Relaxed structures from a DFT study of Sn(NMe2)4 adsorbed on bare cubic TaN(100), distorted

They can include metastable forms and reference structures, such as a clean host or a free molecule. Learned potentials proposed many of the starting structures, and made any amorphous part.

A slab (C8H24N52SnTa48), relaxed in rev-vdW-DF2 with the first 32 atoms held:
133
Lattice="12.4534 0 0 0 12.4534 0 0 0 29.1044" pbc="T T F"
N 0 0 5.018
N 3.113 0 5.018
N 6.226 0 5.018
N 9.339 0 5.018
Ta 1.557 1.557 5.018
Ta 4.67 1.557 5.018
Ta 7.783 1.557 5.018
Ta 10.897 1.557 5.018
N 0 3.113 5.018
N 3.113 3.113 5.018
N 6.226 3.113 5.018
N 9.339 3.113 5.018
Ta 1.557 4.67 5.018
Ta 4.67 4.67 5.018
Ta 7.783 4.67 5.018
Ta 10.897 4.67 5.018
N 0 6.226 5.018
N 3.113 6.226 5.018
N 6.226 6.226 5.018
N 9.339 6.226 5.018
Ta 1.557 7.783 5.018
Ta 4.67 7.783 5.018
Ta 7.783 7.783 5.018
Ta 10.897 7.783 5.018
N 0 9.339 5.018
N 3.113 9.339 5.018
N 6.226 9.339 5.018
N 9.339 9.339 5.018
Ta 1.557 10.897 5.018
Ta 4.67 10.897 5.018
Ta 7.783 10.897 5.018
Ta 10.897 10.897 5.018
N 4.69 1.371 7.131
N 10.921 1.387 7.136
N 1.54 1.728 7.118
N 1.57 4.483 7.088
N 7.784 4.481 7.141
N 10.887 4.84 7.123
N 10.916 7.593 7.148
Ta 0.178 0.005 7.196
N 7.768 1.718 7.151
Ta 3.246 3.103 7.218
Ta 6.056 3.126 7.182
Ta 12.283 3.125 7.179
N 4.653 4.824 7.168
Ta 0.157 6.19 7.199
Ta 6.362 6.192 7.16
N 4.689 7.614 7.15
N 1.518 7.946 7.158
N 7.745 7.937 7.159
Ta 9.452 9.327 7.238
Ta 12.277 9.34 7.17
Ta 6.071 9.353 7.152
N 1.535 10.72 7.161
N 7.781 10.718 7.161
N 4.658 11.067 7.172
N 10.91 11.066 7.152
Ta 6.376 12.433 7.17
Ta 9.232 12.448 7.244
Ta 2.969 0.011 7.279
Ta 9.484 3.118 7.253
Ta 2.995 6.204 7.278
Ta 9.231 6.209 7.274
Ta 3.212 9.335 7.253
Ta 10.77 1.504 9.239
Ta 4.601 1.566 9.223
Ta 7.866 4.751 9.247
Ta 7.853 1.467 9.257
Ta 1.635 4.761 9.27
Ta 7.879 7.745 9.269
Ta 1.638 7.813 9.265
Ta 10.831 7.824 9.255
Ta 4.589 7.891 9.256
Ta 1.629 10.883 9.275
Ta 4.58 10.86 9.28
Ta 7.856 10.941 9.274
Ta 10.803 10.895 9.267
Ta 1.581 1.508 9.357
N 6.25 3.086 9.385
N 12.421 3.069 9.365
Ta 10.83 4.637 9.391
N 0 6.271 9.426
N 6.242 6.269 9.396
N 12.428 9.349 9.448
N 6.226 9.352 9.431
N 12.435 12.419 9.433
N 3.08 3.113 9.462
Ta 4.671 4.647 9.519
N 6.221 12.434 9.456
N 9.273 3.087 9.566
N 3.17 6.277 9.587
N 9.378 6.252 9.68
N 9.307 9.341 9.675
N 3.147 12.431 9.659
N 3.083 9.354 9.772
N 9.346 12.43 9.789
N 4.886 4.665 11.548
N 11.107 4.455 11.648
N 1.428 1.757 11.65
H 5.817 2.775 11.807
H 11.963 0.858 11.928
H 3.427 2.424 11.899
H 10.395 2.461 11.922
Sn 0.916 3.997 11.905
H 3.895 6.506 11.889
H 11.622 6.502 11.926
H 0.883 12.204 12.121
H 3.18 0.67 12.198
C 0.538 0.786 12.312
C 2.743 1.675 12.327
C 10.267 3.469 12.35
C 5.668 3.726 12.337
H 9.193 3.722 12.256
C 4.682 5.877 12.329
H 9.922 6.104 12.307
C 10.962 5.738 12.369
H 5.616 6.479 12.389
H 6.677 4.134 12.572
H 5.174 3.517 13.307
H 0.526 0.933 13.405
H 2.648 1.884 13.408
H 10.518 3.429 13.424
H 4.386 5.631 13.366
H 11.231 5.623 13.435
H 2.003 6.01 13.691
N 1.034 4.154 13.968
C 1.541 5.408 14.489
H 12.378 2.459 14.572
C 0.358 3.379 14.984
H 0.744 6.027 14.955
H 2.316 5.238 15.266
H 11.985 3.947 15.468
H 1.056 3.084 15.795

A slab (C8H24N52SnTa48), relaxed in vdW-DF2 with the first 32 atoms held:
133
Lattice="12.7711 0 0 0 12.7711 0 0 0 29.8468" pbc="T T F"
N 0 0 5.146
N 3.193 0 5.146
N 6.385 0 5.146
N 9.578 0 5.146
Ta 1.596 1.596 5.146
Ta 4.789 1.596 5.146
Ta 7.981 1.596 5.146
Ta 11.175 1.596 5.146
N 0 3.193 5.146
N 3.193 3.193 5.146
N 6.385 3.193 5.146
N 9.578 3.193 5.146
Ta 1.596 4.789 5.146
Ta 4.789 4.789 5.146
Ta 7.981 4.789 5.146
Ta 11.175 4.789 5.146
N 0 6.385 5.146
N 3.193 6.385 5.146
N 6.385 6.385 5.146
N 9.578 6.385 5.146
Ta 1.596 7.981 5.146
Ta 4.789 7.981 5.146
Ta 7.981 7.981 5.146
Ta 11.175 7.981 5.146
N 0 9.578 5.146
N 3.193 9.578 5.146
N 6.385 9.578 5.146
N 9.578 9.578 5.146
Ta 1.596 11.175 5.146
Ta 4.789 11.175 5.146
Ta 7.981 11.175 5.146
Ta 11.175 11.175 5.146
N 4.872 1.398 7.308
N 11.233 1.427 7.321
N 7.916 1.673 7.336
N 1.573 1.834 7.281
Ta 6.229 3.251 7.341
N 1.634 4.589 7.264
N 11.211 4.953 7.326
Ta 6.487 6.296 7.321
N 11.255 7.76 7.335
N 7.919 8.113 7.333
N 1.514 8.166 7.333
Ta 6.306 9.713 7.33
N 1.53 11.024 7.319
N 11.231 11.348 7.325
Ta 6.474 12.602 7.327
Ta 0.237 0.049 7.41
Ta 3.34 3.177 7.423
Ta 9.744 3.183 7.406
Ta 12.56 3.2 7.393
N 8.009 4.594 7.354
N 4.725 4.958 7.403
Ta 0.226 6.356 7.398
N 4.852 7.899 7.35
Ta 9.761 9.536 7.386
Ta 12.528 9.567 7.368
N 8.101 10.983 7.362
N 4.676 11.33 7.392
Ta 3.01 0.044 7.452
Ta 3.046 6.406 7.457
Ta 9.541 6.351 7.484
Ta 3.228 9.594 7.492
Ta 9.52 12.74 7.486
Ta 8.099 1.424 9.516
Ta 10.976 1.437 9.508
Ta 4.66 1.723 9.451
Ta 8.164 4.925 9.543
Ta 1.688 4.952 9.513
Ta 8.133 7.831 9.53
Ta 11.041 7.815 9.54
Ta 1.736 8.159 9.545
Ta 4.637 8.182 9.534
Ta 1.735 11.087 9.548
Ta 8.103 11.282 9.549
Ta 11.031 11.255 9.541
Ta 1.613 1.608 9.602
N 6.412 3.17 9.568
N 12.707 3.163 9.552
N 6.447 6.374 9.585
N 6.365 9.59 9.601
N 12.756 9.591 9.586
Ta 4.644 11.082 9.566
N 12.758 12.744 9.637
N 6.392 12.753 9.607
N 3.1 3.263 9.728
Ta 11.049 4.832 9.723
N 0.002 6.431 9.665
N 3.242 0.013 9.839
N 9.524 3.142 9.759
N 3.284 6.453 9.797
N 9.554 9.546 9.777
Ta 4.809 4.681 9.85
N 9.529 6.427 10.316
N 3.177 9.614 10.314
N 9.562 12.73 10.285
N 5.063 4.726 11.886
N 1.438 1.822 11.958
N 11.401 4.604 12.03
H 5.973 2.818 12.144
H 12.222 1.061 12.202
H 10.634 2.616 12.241
H 4.156 6.626 12.206
H 3.492 2.306 12.264
Sn 0.986 4.149 12.264
H 11.937 6.644 12.401
H 0.72 12.625 12.413
H 3.098 0.594 12.534
C 0.453 0.902 12.601
C 2.745 1.623 12.668
C 10.542 3.592 12.718
C 5.789 3.734 12.704
H 9.484 3.881 12.672
C 4.851 5.945 12.696
C 11.279 5.876 12.818
H 10.253 6.253 12.783
H 5.801 6.476 12.863
H 6.764 4.132 13.028
H 5.219 3.486 13.61
H 0.423 1.048 13.686
H 2.647 1.827 13.74
H 4.438 5.683 13.679
H 10.82 3.492 13.773
H 11.557 5.713 13.865
H 2.122 6.178 14.099
N 1.211 4.282 14.375
C 1.628 5.598 14.882
H 0.14 2.565 15.003
H 0.782 6.197 15.261
C 0.475 3.526 15.392
H 2.343 5.484 15.711
H 12.358 4.066 15.765
H 1.117 3.327 16.263
